Relaxed structures from a DFT study of MeSH adsorbed on 4H-SiC(0001), with one OH on each top Si atom

They can include metastable forms and reference structures, such as a clean host or a free molecule. Learned potentials proposed many of the starting structures, and made any amorphous part.

A slab (C49H28O12SSi48), relaxed in r2SCAN+rVV10 with the first 36 atoms held:
138
Lattice="10.6518 0 0 -5.3259 9.2248 0 0 0 32" pbc="T T F"
H 0 0 5
H 5.326 0 5
H 2.663 1.538 5
H 7.989 1.538 5
H 0 3.075 5
H 5.326 3.075 5
H -2.663 4.613 5
H 2.663 4.613 5
H 0 6.15 5
H 5.326 6.15 5
H -2.663 7.688 5
H 2.663 7.688 5
C 0 0 6.098
C 5.326 0 6.098
C 2.663 1.537 6.098
C 7.989 1.537 6.098
C 0 3.075 6.098
C 5.326 3.075 6.098
C -2.663 4.612 6.098
C 2.663 4.612 6.098
C 0 6.15 6.098
C 5.326 6.15 6.098
C -2.663 7.687 6.098
C 2.663 7.687 6.098
Si 3.551 0 6.729
Si 8.877 0 6.729
Si 0.888 1.537 6.729
Si 6.213 1.537 6.729
Si -1.775 3.075 6.729
Si 3.551 3.075 6.729
Si 0.888 4.612 6.729
Si 6.213 4.612 6.729
Si -1.775 6.15 6.729
Si 3.551 6.15 6.729
Si -4.438 7.687 6.729
Si 0.888 7.687 6.729
C 3.551 0.001 8.616
C 8.877 0.001 8.617
C 0.887 1.536 8.617
C 6.214 1.536 8.617
C -1.775 3.076 8.617
C 3.551 3.076 8.616
C 0.888 4.611 8.617
C 6.214 4.612 8.617
C -1.775 6.151 8.617
C 3.551 6.151 8.616
C -4.439 7.687 8.617
C 0.888 7.685 8.617
Si -0.001 0 9.248
Si 2.663 1.539 9.245
Si 7.99 1.539 9.247
Si -0.001 3.073 9.248
Si 5.326 3.073 9.245
Si -2.662 4.614 9.246
Si 2.663 4.614 9.245
Si 0 6.147 9.247
Si 5.326 6.149 9.246
Si -2.663 7.689 9.246
Si 2.663 7.688 9.246
Si 0 9.223 9.245
C 2.664 1.541 11.126
C 7.99 1.542 11.132
C 0 3.07 11.132
C 5.326 3.071 11.127
C -2.662 4.617 11.13
C 2.663 4.617 11.127
C 0 6.144 11.131
C 5.326 6.146 11.129
C -2.663 7.693 11.129
C 2.664 7.69 11.128
C 0 9.22 11.126
C 5.325 9.223 11.133
Si 1.775 0.007 11.764
Si 7.101 0.004 11.761
Si 4.439 1.531 11.76
Si 9.764 1.533 11.774
Si 1.777 3.081 11.762
Si 7.101 3.082 11.763
Si -0.887 4.605 11.769
Si 4.439 4.607 11.761
Si -3.55 6.157 11.763
Si 1.775 6.156 11.765
Si -0.888 7.681 11.762
Si 4.438 7.682 11.765
C 7.106 0.013 13.647
C 1.784 3.091 13.647
C 1.781 0.019 13.656
C 4.446 1.521 13.651
C 9.769 1.525 13.676
C 7.106 3.094 13.654
C -0.883 4.595 13.665
C 4.445 4.597 13.652
C -3.545 6.169 13.654
C 1.78 6.165 13.658
C -0.883 7.671 13.653
C 4.444 7.672 13.657
Si 2.678 1.559 14.261
Si 7.993 1.554 14.266
Si 0.021 3.06 14.28
Si 5.337 3.056 14.259
Si -2.653 4.633 14.264
Si 2.677 4.63 14.261
Si 0.011 6.134 14.268
Si 5.338 6.131 14.261
Si -2.651 7.709 14.262
Si 2.675 7.707 14.263
Si -5.313 9.206 14.272
Si 0.013 9.205 14.259
O 2.78 1.639 15.91
O 8.015 1.611 15.911
O 0.245 3.025 15.908
O 5.429 2.975 15.912
O -2.571 4.725 15.916
O 2.803 4.708 15.909
O 0.109 6.078 15.918
O 5.439 6.05 15.912
O -2.55 7.786 15.912
O 2.778 7.79 15.913
O -5.208 9.111 15.92
O 0.11 9.132 15.91
H 1.989 2.047 16.301
H 7.181 1.963 16.266
H 4.622 2.608 16.307
H 1.989 5.013 16.337
H 7.284 5.131 16.296
H 4.643 5.667 16.314
H -0.703 5.752 16.335
H 1.972 8.149 16.317
H -3.344 8.172 16.316
H 4.657 8.705 16.315
H -0.689 8.759 16.314
H -0.482 2.931 16.552
H 8.836 0.758 18.014
H 8.134 3.257 18.135
S -1.351 3.008 18.748
C 9.077 1.22 18.968
H 10.03 0.836 19.328
H 8.307 1.012 19.707

A slab (C49H28O12SSi48), relaxed in r2SCAN+rVV10 with the first 36 atoms held:
138
Lattice="10.6518 0 0 -5.3259 9.2248 0 0 0 32" pbc="T T F"
H 0 0 5
H 5.326 0 5
H 2.663 1.538 5
H 7.989 1.538 5
H 0 3.075 5
H 5.326 3.075 5
H -2.663 4.613 5
H 2.663 4.613 5
H 0 6.15 5
H 5.326 6.15 5
H -2.663 7.688 5
H 2.663 7.688 5
C 0 0 6.098
C 5.326 0 6.098
C 2.663 1.537 6.098
C 7.989 1.537 6.098
C 0 3.075 6.098
C 5.326 3.075 6.098
C -2.663 4.612 6.098
C 2.663 4.612 6.098
C 0 6.15 6.098
C 5.326 6.15 6.098
C -2.663 7.687 6.098
C 2.663 7.687 6.098
Si 3.551 0 6.729
Si 8.877 0 6.729
Si 0.888 1.537 6.729
Si 6.213 1.537 6.729
Si -1.775 3.075 6.729
Si 3.551 3.075 6.729
Si 0.888 4.612 6.729
Si 6.213 4.612 6.729
Si -1.775 6.15 6.729
Si 3.551 6.15 6.729
Si -4.438 7.687 6.729
Si 0.888 7.687 6.729
C 3.551 0.001 8.616
C 8.877 0.001 8.617
C 0.887 1.536 8.617
C 6.214 1.536 8.617
C -1.775 3.076 8.617
C 3.551 3.076 8.616
C 0.888 4.611 8.617
C 6.214 4.611 8.617
C -1.775 6.151 8.617
C 3.551 6.151 8.616
C -4.438 7.687 8.617
C 0.888 7.685 8.617
Si 2.663 1.539 9.245
Si 7.99 1.539 9.247
Si 0 3.073 9.247
Si 5.326 3.073 9.245
Si -2.662 4.614 9.247
Si 2.663 4.614 9.245
Si 0 6.147 9.247
Si 5.326 6.149 9.246
Si -2.663 7.689 9.245
Si 2.664 7.688 9.246
Si -5.326 9.224 9.248
Si 0 9.223 9.245
C 2.664 1.541 11.127
C 7.99 1.542 11.131
C 0 3.07 11.132
C 5.327 3.07 11.128
C -2.662 4.617 11.131
C 2.664 4.617 11.128
C 0 6.144 11.131
C 5.327 6.146 11.129
C -2.663 7.692 11.128
C 2.664 7.69 11.128
C 0 9.219 11.126
C 5.325 9.221 11.132
Si 1.775 0.007 11.764
Si 7.101 0.004 11.761
Si 4.439 1.531 11.761
Si 9.764 1.532 11.77
Si 1.777 3.081 11.762
Si 7.101 3.081 11.764
Si -0.887 4.604 11.769
Si 4.439 4.606 11.762
Si -3.55 6.157 11.763
Si 1.775 6.155 11.764
Si -0.888 7.681 11.762
Si 4.439 7.681 11.766
C 7.106 0.013 13.648
C 1.784 3.091 13.649
C 1.781 0.018 13.656
C 4.446 1.52 13.65
C 9.768 1.522 13.666
C 7.106 3.092 13.656
C -0.882 4.593 13.666
C 4.445 4.596 13.654
C -3.544 6.167 13.654
C 1.78 6.166 13.657
C -0.883 7.671 13.654
C 4.444 7.671 13.659
Si 2.678 1.558 14.261
Si 7.995 1.553 14.264
Si 0.019 3.053 14.276
Si 5.337 3.055 14.263
Si -2.653 4.631 14.265
Si 2.677 4.631 14.262
Si 0.012 6.133 14.264
Si 5.339 6.131 14.263
Si -2.651 7.708 14.263
Si 2.674 7.707 14.266
Si -5.313 9.206 14.27
Si 0.013 9.206 14.259
O 2.788 1.639 15.909
O 8.058 1.605 15.909
O 0.201 2.995 15.912
O 5.431 2.976 15.913
O -2.579 4.732 15.92
O 2.787 4.716 15.911
O 5.452 6.049 15.912
O 0.106 6.071 15.916
O -2.549 7.784 15.913
O 2.771 7.781 15.914
O -5.194 9.138 15.916
O 0.115 9.136 15.909
H 7.23 1.918 16.306
H 1.99 2.021 16.311
H 4.627 2.609 16.315
H 1.994 5.096 16.318
H 7.268 5.134 16.29
H 4.655 5.685 16.327
H -0.716 5.755 16.321
H -3.344 8.163 16.321
H 1.979 8.165 16.322
H -0.687 8.779 16.321
H 4.65 8.825 16.352
H -0.513 2.638 16.47
H 8.537 3.514 17.793
H 0.334 4.483 18.16
S -1.398 2.897 18.75
C -0.243 4.262 19.057
H -0.766 5.15 19.405
H 0.434 3.924 19.838

A slab (C49H28O12SSi48), relaxed in r2SCAN+rVV10 with the first 36 atoms held:
138
Lattice="10.6518 0 0 -5.3259 9.2248 0 0 0 32" pbc="T T F"
H 0 0 5
H 5.326 0 5
H 2.663 1.538 5
H 7.989 1.538 5
H 0 3.075 5
H 5.326 3.075 5
H -2.663 4.613 5
H 2.663 4.613 5
H 0 6.15 5
H 5.326 6.15 5
H -2.663 7.688 5
H 2.663 7.688 5
C 0 0 6.098
C 5.326 0 6.098
C 2.663 1.537 6.098
C 7.989 1.537 6.098
C 0 3.075 6.098
C 5.326 3.075 6.098
C -2.663 4.612 6.098
C 2.663 4.612 6.098
C 0 6.15 6.098
C 5.326 6.15 6.098
C -2.663 7.687 6.098
C 2.663 7.687 6.098
Si 3.551 0 6.729
Si 8.877 0 6.729
Si 0.888 1.537 6.729
Si 6.213 1.537 6.729
Si -1.775 3.075 6.729
Si 3.551 3.075 6.729
Si 0.888 4.612 6.729
Si 6.213 4.612 6.729
Si -1.775 6.15 6.729
Si 3.551 6.15 6.729
Si -4.438 7.687 6.729
Si 0.888 7.687 6.729
C 3.551 0.001 8.617
C 8.877 0.001 8.616
C 0.887 1.537 8.617
C 6.214 1.536 8.617
C -1.775 3.076 8.617
C 3.551 3.076 8.616
C 0.888 4.611 8.617
C 6.214 4.611 8.617
C -1.775 6.151 8.617
C 3.551 6.151 8.616
C -4.438 7.686 8.617
C 0.887 7.686 8.617
Si 2.663 1.54 9.246
Si 7.989 1.538 9.245
Si -0.001 3.075 9.248
Si 5.326 3.073 9.245
Si -2.662 4.614 9.248
Si 2.663 4.614 9.245
Si 0 6.148 9.248
Si 5.326 6.148 9.245
Si -2.662 7.689 9.246
Si 2.663 7.689 9.245
Si -5.325 9.224 9.245
Si 0 9.223 9.247
C 2.662 1.543 11.129
C 7.99 1.54 11.128
C -0.001 3.073 11.133
C 5.326 3.07 11.126
C -2.662 4.617 11.132
C 2.664 4.616 11.127
C 0 6.145 11.132
C 5.327 6.146 11.127
C -2.662 7.692 11.13
C 2.664 7.692 11.127
C 0 9.22 11.13
C 5.327 9.221 11.128
Si 1.776 0.007 11.763
Si 7.101 0.006 11.764
Si 4.438 1.531 11.763
Si 9.764 1.532 11.764
Si 1.775 3.082 11.765
Si 7.101 3.079 11.76
Si -0.887 4.608 11.774
Si 4.439 4.606 11.761
Si -3.551 6.157 11.764
Si 1.777 6.156 11.762
Si -0.887 7.68 11.768
Si 4.439 7.681 11.761
C 7.105 3.087 13.647
C 1.784 6.166 13.647
C 1.781 0.018 13.655
C 7.106 0.015 13.657
C 4.442 1.521 13.653
C 9.77 1.521 13.656
C 1.78 3.094 13.658
C -0.884 4.6 13.676
C 4.446 4.595 13.651
C -3.546 6.168 13.654
C -0.882 7.67 13.662
C 4.445 7.672 13.652
Si 2.675 1.559 14.264
Si 8.001 1.556 14.262
Si 0.011 3.055 14.272
Si 5.338 3.055 14.26
Si -2.661 4.627 14.265
Si 2.678 4.634 14.262
Si 0.02 6.136 14.278
Si 5.337 6.131 14.26
Si -2.651 7.707 14.264
Si 2.677 7.705 14.261
Si -5.314 9.205 14.261
Si 0.011 9.209 14.267
O 2.776 1.634 15.913
O 8.11 1.635 15.911
O 0.105 2.959 15.923
O 5.437 2.982 15.91
O -2.64 4.68 15.911
O 2.782 4.713 15.911
O 0.24 6.108 15.907
O 5.432 6.052 15.912
O -2.56 7.797 15.915
O 2.803 7.782 15.908
O -5.213 9.127 15.912
O 0.11 9.152 15.916
H 1.986 2.022 16.321
H 7.312 1.999 16.325
H -0.666 2.509 16.305
H 4.639 2.608 16.317
H 7.182 5.033 16.272
H 1.996 5.123 16.309
H 4.626 5.685 16.311
H 1.991 8.089 16.339
H -3.351 8.207 16.302
H 4.644 8.743 16.316
H -0.698 8.814 16.333
H -0.483 5.947 16.537
H -1.45 4.338 17.871
H -3.08 6.438 18.014
S -1.109 5.258 18.789
C -2.757 6.001 18.956
H 7.174 5.268 19.31
H -2.663 6.79 19.7

A slab (C49H28O12SSi48), relaxed in r2SCAN+rVV10 with the first 36 atoms held:
138
Lattice="10.6518 0 0 -5.3259 9.2248 0 0 0 32" pbc="T T F"
H 0 0 5
H 5.326 0 5
H 2.663 1.538 5
H 7.989 1.538 5
H 0 3.075 5
H 5.326 3.075 5
H -2.663 4.613 5
H 2.663 4.613 5
H 0 6.15 5
H 5.326 6.15 5
H -2.663 7.688 5
H 2.663 7.688 5
C 0 0 6.098
C 5.326 0 6.098
C 2.663 1.537 6.098
C 7.989 1.537 6.098
C 0 3.075 6.098
C 5.326 3.075 6.098
C -2.663 4.612 6.098
C 2.663 4.612 6.098
C 0 6.15 6.098
C 5.326 6.15 6.098
C -2.663 7.687 6.098
C 2.663 7.687 6.098
Si 3.551 0 6.729
Si 8.877 0 6.729
Si 0.888 1.537 6.729
Si 6.213 1.537 6.729
Si -1.775 3.075 6.729
Si 3.551 3.075 6.729
Si 0.888 4.612 6.729
Si 6.213 4.612 6.729
Si -1.775 6.15 6.729
Si 3.551 6.15 6.729
Si -4.438 7.687 6.729
Si 0.888 7.687 6.729
C 3.551 0.001 8.616
C 8.877 0.001 8.617
C 0.887 1.536 8.617
C 6.214 1.536 8.617
C -1.775 3.076 8.617
C 3.551 3.076 8.616
C 0.888 4.611 8.617
C 6.214 4.612 8.617
C -1.775 6.151 8.617
C 3.551 6.151 8.616
C -4.439 7.687 8.617
C 0.888 7.685 8.617
Si -0.001 0 9.248
Si 2.663 1.539 9.245
Si 7.99 1.539 9.247
Si -0.001 3.073 9.248
Si 5.326 3.073 9.245
Si -2.662 4.614 9.246
Si 2.663 4.614 9.245
Si 0 6.147 9.247
Si 5.326 6.149 9.246
Si -2.663 7.689 9.246
Si 2.664 7.688 9.246
Si 0 9.223 9.245
C 2.664 1.541 11.127
C 7.99 1.542 11.132
C 0 3.07 11.132
C 5.326 3.071 11.127
C -2.662 4.617 11.13
C 2.664 4.617 11.127
C 0 6.144 11.131
C 5.326 6.146 11.129
C -2.663 7.693 11.129
C 2.664 7.69 11.128
C 0 9.22 11.126
C 5.325 9.223 11.133
Si 1.775 0.007 11.764
Si 7.101 0.004 11.761
Si 4.439 1.531 11.76
Si 9.764 1.533 11.774
Si 1.777 3.081 11.762
Si 7.101 3.082 11.763
Si -0.887 4.605 11.769
Si 4.439 4.607 11.761
Si -3.55 6.157 11.763
Si 1.775 6.156 11.765
Si -0.888 7.681 11.762
Si 4.438 7.682 11.765
C 7.106 0.013 13.647
C 1.784 3.091 13.647
C 1.781 0.019 13.656
C 4.446 1.52 13.651
C 9.769 1.525 13.675
C 7.106 3.094 13.653
C -0.883 4.595 13.665
C 4.445 4.597 13.652
C -3.545 6.168 13.654
C 1.78 6.165 13.658
C -0.883 7.671 13.653
C 4.444 7.672 13.657
Si 2.678 1.559 14.261
Si 7.993 1.554 14.265
Si 0.021 3.06 14.28
Si 5.337 3.056 14.259
Si -2.653 4.633 14.264
Si 2.677 4.63 14.261
Si 0.011 6.133 14.268
Si 5.338 6.131 14.262
Si -2.651 7.709 14.262
Si 2.675 7.707 14.263
Si -5.313 9.206 14.271
Si 0.013 9.205 14.259
O 2.78 1.639 15.91
O 8.015 1.611 15.91
O 0.245 3.024 15.907
O 5.43 2.975 15.912
O -2.571 4.724 15.916
O 2.803 4.708 15.909
O 0.109 6.078 15.918
O 5.438 6.05 15.912
O -2.55 7.786 15.913
O 2.778 7.79 15.913
O -5.208 9.111 15.92
O 0.11 9.132 15.91
H 1.989 2.048 16.301
H 7.183 1.966 16.265
H 4.623 2.607 16.308
H 1.989 5.014 16.337
H 7.284 5.129 16.297
H -0.703 5.749 16.334
H 4.642 5.667 16.314
H 1.972 8.149 16.317
H -3.344 8.172 16.316
H 4.657 8.706 16.316
H -0.689 8.758 16.314
H -0.481 2.92 16.551
H 8.81 0.741 18.007
H 8.14 3.249 18.147
S -1.344 2.98 18.751
C 9.061 1.194 18.962
H 10.01 0.795 19.317
H 8.291 0.993 19.703
